Relaxed point defects in Au3Sn (I4/mmm)

Each is one defect in a periodic cell, named by the atoms that it adds and removes. Nearby atoms may have rearranged, and its site needn't be the most stable one. Unless it was free, the lattice is the bulk crystal's, which may come from another functional.

One Sn vacancy (Au36Sn11), relaxed in r2SCAN:
47
Lattice="-6.4077 -6.4077 -4.1671 6.4077 -6.4077 -4.1671 4.2718 -4.2718 8.3343" pbc="T T T"
Sn 0.602 -9.096 -5.328
Au -0.339 -11.716 -5.186
Sn -4.349 -8.267 -4.34
Au 2.146 -14.872 -4.198
Au -2.241 -6.344 -4.107
Au 2.129 -11.114 -4.045
Au -2.417 -10.286 -4.01
Au 1.801 -6.871 -4.015
Sn 4.302 -8.594 -3.922
Au 6.225 -6.322 -3.804
Au -0.638 -8.286 -2.92
Au -0.238 -11.022 -2.352
Au 2.319 -4.117 -2.271
Au 1.518 -13.141 -2.086
Au 2.153 -9.019 -2.097
Au -4.331 -6.452 -2.106
Au -2.434 -4.073 -2.082
Au 3.975 -11.275 -2.005
Au 3.778 -6.521 -1.897
Au 6.172 -8.069 -1.54
Au 0.956 -6.422 -1.332
Sn -1.896 -6.678 -0.897
Sn 6.092 -10.486 -0.159
Au -0.175 -8.84 -0.131
Sn 2.302 -14.907 0.06
Sn 2.098 -10.778 0.074
Au -0.484 -4.436 0.052
Au 3.992 -8.567 0.154
Au 4.341 -12.901 0.289
Au -0.082 -12.415 0.28
Sn 2.642 -6.187 0.887
Au -2.194 -7.71 1.723
Au 7.26 -12.105 1.93
Au 1.596 -3.697 1.853
Au 1.701 -8.697 2.018
Au 2.174 -12.713 2.187
Au -0.655 -10.323 2.189
Au 0.169 -6.238 2.242
Au 4.099 -10.478 2.268
Au 6.783 -9.284 2.294
Au 4.95 -7.159 2.359
Sn 3.981 -4.218 3.46
Au 2.51 -6.572 3.979
Sn -0.098 -8.438 4.214
Sn 4.262 -8.844 4.58
Au 3.009 -3.941 6.106
Au 4.26 -6.574 6.364
